Relaxed structures: P63/mmc WS2(0001) on R-3m Ba3V2O8(0001)

3 cells of WS2(0001) on 1 of Ba3V2O8(0001), with [01-10] along [1-210]; the film is strained by +4.8% and +4.8% in the plane and −1.7% along its normal. The learned potential PET-MAD placed the film on the substrate, for up to three pairs of terminations. DFT then relaxed up to 6 Å on each side of the interface, with the rest of the substrate held and the rest of the film rigid, and the same atoms of each slab alone.

The interface (9 Ba, 24 O, 24 S, 6 V and 12 W atoms), relaxed in r2SCAN+rVV10:
75
Lattice="5.7508 0 0 -2.8754 4.9803 0 0 0 57.6" pbc="T T F"
Ba -2.87 4.979 6.952
O 2.853 0.064 7.4
O 4.268 2.442 7.41
O 1.503 2.477 7.414
V 2.876 1.658 8.001
O 2.874 4.974 9.418
Ba 0.001 3.327 9.491
O 2.877 1.642 9.713
V 0 0 11.129
O 0 1.615 11.695
O -1.476 4.173 11.695
O 1.476 4.173 11.695
Ba 2.875 1.66 12.27
Ba 0 3.32 13.901
O 1.399 0.808 14.475
O 4.352 0.808 14.475
O 2.875 3.365 14.475
V 0 0 15.059
O 0 3.32 16.504
Ba 2.875 1.66 16.633
O 0 0 16.762
V 0 3.32 18.207
O -1.399 2.512 18.791
O 1.399 2.512 18.791
O 0 4.936 18.791
Ba 0 0 19.365
Ba 2.875 1.66 20.996
O 0 1.705 21.571
O -1.399 4.128 21.571
O 1.399 4.128 21.571
V 0 3.32 22.138
O 2.873 1.645 23.587
Ba 0 0.013 23.774
O -0.001 3.313 23.845
V 2.874 1.663 25.297
O 1.562 0.752 25.9
O 4.323 0.987 25.896
O 2.739 3.261 25.881
Ba -0.001 3.326 26.318
S 3.829 0.057 29.258
S 0.954 1.708 29.261
S -1.929 3.373 29.259
W -0.008 0.052 30.774
W 2.869 1.712 30.774
W -0.008 3.374 30.779
S 3.827 0.054 32.291
S 0.952 1.712 32.29
S -1.926 3.373 32.291
S -0.008 0.054 35.394
S 2.868 1.714 35.394
S -0.008 3.374 35.394
W 3.826 0.055 36.913
W 0.95 1.715 36.913
W -1.925 3.375 36.913
S -0.009 0.053 38.432
S 2.867 1.713 38.432
S -0.009 3.373 38.432
S 3.823 0.054 41.497
S 0.947 1.714 41.497
S -1.928 3.374 41.497
W -0.01 0.053 43.016
W 2.866 1.713 43.016
W -0.01 3.373 43.016
S 3.823 0.052 44.536
S 0.947 1.712 44.536
S -1.928 3.372 44.536
S -0.001 0.056 47.617
S 2.874 1.716 47.617
S -0.001 3.376 47.617
W 3.832 0.056 49.135
W 0.956 1.716 49.135
W -1.919 3.376 49.135
S -0.001 0.054 50.656
S 2.874 1.714 50.656
S -0.001 3.374 50.656

The strained slab of P63/mmc WS2(0001) alone (24 S and 12 W atoms), relaxed in r2SCAN+rVV10:
36
Lattice="5.7508 0 0 -2.8754 4.9803 0 0 0 34.56" pbc="T T F"
S 3.836 0.079 6.587
S 0.96 1.739 6.587
S -1.915 3.4 6.587
W 0.002 0.079 8.101
W 2.877 1.739 8.101
W 0.002 3.399 8.101
S 3.836 0.079 9.615
S 0.961 1.739 9.616
S -1.915 3.399 9.615
S 0.005 0.054 12.706
S 2.881 1.714 12.706
S 0.005 3.374 12.706
W 3.838 0.055 14.225
W 0.963 1.715 14.225
W -1.913 3.375 14.225
S 0.004 0.053 15.744
S 2.879 1.714 15.744
S 0.004 3.374 15.744
S 3.836 0.054 18.809
S 0.96 1.714 18.809
S -1.915 3.374 18.809
W 0.003 0.053 20.328
W 2.878 1.713 20.328
W 0.003 3.373 20.328
S 3.835 0.052 21.848
S 0.96 1.712 21.848
S -1.915 3.372 21.848
S 0.012 0.056 24.928
S 2.887 1.716 24.928
S 0.012 3.376 24.928
W 3.845 0.056 26.447
W 0.969 1.716 26.447
W -1.906 3.376 26.447
S 0.012 0.054 27.967
S 2.887 1.714 27.967
S 0.012 3.375 27.967
